Relaxed crystal structures

YFe3RhAs12 (R-3), relaxed in r2SCAN:
{"group": "R-3", "cell": {"a": 11.783, "c": 7.206}, "sites": [["Y", "3a", 0, 0, 0], ["Rh", "3b", 0, 0, 0.5], ["Fe", "9d", 0.5, 0, 0.5], ["As", "18f", 0.171, 0.9872, 0.3255], ["As", "18f", 0.0625, 0.7836, 0.124]]}

YFe3RhAs12 (P2/c), relaxed in r2SCAN:
{"group": "P2/n", "cell": {"a": 8.329, "b": 8.329, "c": 8.33, "beta": 90.06}, "sites": [["Y", "2e", 0.25, 0.2585, 0.25], ["Rh", "2a", 0, 0, 0], ["Fe", "2b", 0, 0.5, 0.5], ["Fe", "2c", 0, 0.5, 0], ["Fe", "2d", 0, 0, 0.5], ["As", "4g", 0.2497, 0.5919, 0.4051], ["As", "4g", 0.2424, 0.9041, 0.3998], ["As", "4g", 0.4, 0.2583, 0.5966], ["As", "4g", 0.0956, 0.2511, 0.5909], ["As", "4g", 0.5916, 0.4054, 0.2492], ["As", "4g", 0.5957, 0.1012, 0.2421]]}

YFe3RhAs12 (P21/m), relaxed in r2SCAN:
{"group": "P2_1/m", "cell": {"a": 8.334, "b": 8.328, "c": 8.333, "beta": 90.06}, "sites": [["Y", "2e", 0.2593, 0.25, 0.2587], ["Rh", "2a", 0, 0, 0], ["Fe", "2b", 0.5, 0, 0], ["Fe", "2c", 0, 0, 0.5], ["Fe", "2d", 0.5, 0, 0.5], ["As", "4f", 0.2508, 0.5916, 0.4054], ["As", "4f", 0.2585, 0.5954, 0.1011], ["As", "4f", 0.592, 0.4051, 0.2503], ["As", "4f", 0.9042, 0.4, 0.2588], ["As", "2e", 0.4063, 0.25, 0.5926], ["As", "2e", 0.0962, 0.25, 0.5902], ["As", "2e", 0.4055, 0.25, 0.9093], ["As", "2e", 0.1064, 0.25, 0.898]]}
